Relaxed structures from a DFT study of a single Cu adatom on Cu(111) with Ge in a quarter of its top layer

They can include metastable forms and reference structures, such as a clean host or a free molecule. Learned potentials proposed many of the starting structures, and made any amorphous part.

A clean slab (Cu60Ge4), relaxed in r2SCAN+rVV10 with the first 32 atoms held:
64
Lattice="10.0709 0 0 5.0354 8.7217 0 0 0 21.7" pbc="T T F"
Cu 1.259 0.727 2
Cu 3.777 0.727 2
Cu 6.294 0.727 2
Cu 8.812 0.727 2
Cu 2.518 2.907 2
Cu 5.035 2.907 2
Cu 7.553 2.907 2
Cu 10.071 2.907 2
Cu 3.777 5.088 2
Cu 6.294 5.088 2
Cu 8.812 5.088 2
Cu 11.33 5.088 2
Cu 5.035 7.268 2
Cu 7.553 7.268 2
Cu 10.071 7.268 2
Cu 12.589 7.268 2
Cu 2.518 1.454 4.056
Cu 5.035 1.454 4.056
Cu 7.553 1.454 4.056
Cu 10.071 1.454 4.056
Cu 3.777 3.634 4.056
Cu 6.294 3.634 4.056
Cu 8.812 3.634 4.056
Cu 11.33 3.634 4.056
Cu 5.035 5.814 4.056
Cu 7.553 5.814 4.056
Cu 10.071 5.814 4.056
Cu 12.589 5.814 4.056
Cu 6.294 7.995 4.056
Cu 8.812 7.995 4.056
Cu 11.33 7.995 4.056
Cu 13.848 7.995 4.056
Cu 0.003 0.002 6.112
Cu 2.515 0.002 6.112
Cu 5.039 0.002 6.112
Cu 7.55 0.002 6.112
Cu 1.259 2.177 6.112
Cu 3.777 2.18 6.094
Cu 6.294 2.177 6.112
Cu 8.812 2.18 6.094
Cu 2.521 4.363 6.112
Cu 5.032 4.363 6.112
Cu 7.556 4.363 6.112
Cu 10.068 4.363 6.112
Cu 3.777 6.538 6.112
Cu 6.294 6.541 6.094
Cu 8.812 6.538 6.112
Cu 11.33 6.541 6.094
Cu 3.777 0.727 8.18
Cu 8.812 0.727 8.18
Cu 2.518 2.907 8.18
Cu 5.035 2.907 8.18
Cu 7.553 2.907 8.18
Cu 10.071 2.907 8.18
Cu 6.294 5.088 8.18
Cu 11.33 5.088 8.18
Cu 5.035 7.268 8.18
Cu 7.553 7.268 8.18
Cu 10.071 7.268 8.18
Cu 12.589 7.268 8.18
Ge 1.259 0.727 8.38
Ge 6.294 0.727 8.38
Ge 3.777 5.088 8.38
Ge 8.812 5.088 8.38

A clean slab (Cu60Ge4), relaxed in PBEsol with the first 32 atoms held:
64
Lattice="10.08 0 0 5.04 8.7295 0 0 0 21.7195" pbc="T T F"
Cu 1.26 0.727 2.002
Cu 3.78 0.727 2.002
Cu 6.3 0.727 2.002
Cu 8.82 0.727 2.002
Cu 2.52 2.91 2.002
Cu 5.04 2.91 2.002
Cu 7.56 2.91 2.002
Cu 10.08 2.91 2.002
Cu 3.78 5.092 2.002
Cu 6.3 5.092 2.002
Cu 8.82 5.092 2.002
Cu 11.34 5.092 2.002
Cu 5.04 7.275 2.002
Cu 7.56 7.275 2.002
Cu 10.08 7.275 2.002
Cu 12.6 7.275 2.002
Cu 2.52 1.455 4.059
Cu 5.04 1.455 4.059
Cu 7.56 1.455 4.059
Cu 10.08 1.455 4.059
Cu 3.78 3.637 4.059
Cu 6.3 3.637 4.059
Cu 8.82 3.637 4.059
Cu 11.34 3.637 4.059
Cu 5.04 5.82 4.059
Cu 7.56 5.82 4.059
Cu 10.08 5.82 4.059
Cu 12.6 5.82 4.059
Cu 6.3 8.002 4.059
Cu 8.82 8.002 4.059
Cu 11.34 8.002 4.059
Cu 13.86 8.002 4.059
Cu 0.003 0.002 6.115
Cu 2.517 0.002 6.115
Cu 5.043 0.002 6.115
Cu 7.557 0.002 6.115
Cu 1.26 2.179 6.115
Cu 3.78 2.182 6.101
Cu 6.3 2.179 6.115
Cu 8.82 2.182 6.101
Cu 2.523 4.367 6.115
Cu 5.037 4.367 6.115
Cu 7.563 4.367 6.115
Cu 10.077 4.367 6.115
Cu 3.78 6.544 6.115
Cu 6.3 6.547 6.101
Cu 8.82 6.544 6.115
Cu 11.34 6.547 6.101
Cu 3.78 0.727 8.184
Cu 8.82 0.727 8.184
Cu 2.52 2.91 8.184
Cu 5.04 2.91 8.184
Cu 7.56 2.91 8.184
Cu 10.08 2.91 8.184
Cu 6.3 5.092 8.184
Cu 11.34 5.092 8.184
Cu 5.04 7.275 8.184
Cu 7.56 7.275 8.184
Cu 10.08 7.275 8.184
Cu 12.6 7.275 8.184
Ge 1.26 0.727 8.379
Ge 6.3 0.727 8.379
Ge 3.78 5.092 8.379
Ge 8.82 5.092 8.379

A clean slab (Cu60Ge4), relaxed in RPBE with the first 32 atoms held:
64
Lattice="10.3891 0 0 5.1946 8.9972 0 0 0 22.3857" pbc="T T F"
Cu 1.299 0.75 2.063
Cu 3.896 0.75 2.063
Cu 6.493 0.75 2.063
Cu 9.091 0.75 2.063
Cu 2.597 2.999 2.063
Cu 5.194 2.999 2.063
Cu 7.792 2.999 2.063
Cu 10.389 2.999 2.063
Cu 3.896 5.248 2.063
Cu 6.493 5.248 2.063
Cu 9.091 5.248 2.063
Cu 11.688 5.248 2.063
Cu 5.195 7.498 2.063
Cu 7.792 7.498 2.063
Cu 10.389 7.498 2.063
Cu 12.986 7.498 2.063
Cu 2.597 1.5 4.184
Cu 5.195 1.5 4.184
Cu 7.792 1.5 4.184
Cu 10.389 1.5 4.184
Cu 3.896 3.749 4.184
Cu 6.493 3.749 4.184
Cu 9.091 3.749 4.184
Cu 11.688 3.749 4.184
Cu 5.195 5.998 4.184
Cu 7.792 5.998 4.184
Cu 10.389 5.998 4.184
Cu 12.986 5.998 4.184
Cu 6.493 8.248 4.184
Cu 9.091 8.248 4.184
Cu 11.688 8.248 4.184
Cu 14.285 8.248 4.184
Cu 0.004 0.002 6.301
Cu 2.593 0.002 6.301
Cu 5.199 0.002 6.301
Cu 7.788 0.002 6.301
Cu 1.299 2.245 6.301
Cu 3.896 2.249 6.284
Cu 6.493 2.245 6.301
Cu 9.091 2.249 6.284
Cu 2.601 4.501 6.301
Cu 5.191 4.501 6.301
Cu 7.796 4.501 6.301
Cu 10.385 4.501 6.301
Cu 3.896 6.743 6.301
Cu 6.493 6.748 6.284
Cu 9.091 6.743 6.301
Cu 11.688 6.748 6.284
Cu 3.896 0.75 8.433
Cu 9.091 0.75 8.433
Cu 2.597 2.999 8.433
Cu 5.195 2.999 8.433
Cu 7.792 2.999 8.433
Cu 10.389 2.999 8.433
Cu 6.493 5.248 8.433
Cu 11.688 5.248 8.433
Cu 5.194 7.498 8.433
Cu 7.792 7.498 8.433
Cu 10.389 7.498 8.433
Cu 12.987 7.498 8.433
Ge 1.299 0.75 8.636
Ge 6.493 0.75 8.636
Ge 3.896 5.248 8.636
Ge 9.091 5.248 8.636
